Relaxed crystal structures

CoNbO4 (C2/m), relaxed in r2SCAN:
{"group": "C2/m", "cell": {"a": 12.076, "b": 3.794, "c": 6.447, "beta": 107.84}, "sites": [["Co", "4i", 0.2047, 0, 0.3278], ["Nb", "4i", 0.1048, 0, 0.7371], ["O", "4i", 0.0571, 0, 0.3623], ["O", "4i", 0.1438, 0, 0.0272], ["O", "4i", 0.2635, 0, 0.6384], ["O", "4i", 0.3582, 0, 0.3021]]}

NaNbO3 (P4/mbm), relaxed in r2SCAN:
{"group": "P4/mbm", "cell": {"a": 5.478, "c": 3.961}, "sites": [["Na", "2c", 0, 0.5, 0.5], ["Nb", "2a", 0, 0, 0], ["O", "2b", 0, 0, 0.5], ["O", "4g", 0.1966, 0.6966, 0]]}

NdNbO4 (C2/c), relaxed in r2SCAN:
{"group": "C2/c", "cell": {"a": 7.303, "b": 11.363, "c": 5.197, "beta": 131.76}, "sites": [["Nd", "4e", 0, 0.1284, 0.25], ["Nb", "4e", 0, 0.608, 0.25], ["O", "8f", 0.1527, 0.2928, 0.6598], ["O", "8f", 0.2421, 0.4665, 0.1852]]}

HoNbO4 (C2/c), relaxed in r2SCAN:
{"group": "C2/c", "cell": {"a": 7.057, "b": 10.915, "c": 5.078, "beta": 131.96}, "sites": [["Ho", "4e", 0, 0.1283, 0.25], ["Nb", "4e", 0, 0.6088, 0.25], ["O", "8f", 0.162, 0.2888, 0.662], ["O", "8f", 0.2484, 0.4677, 0.2034]]}
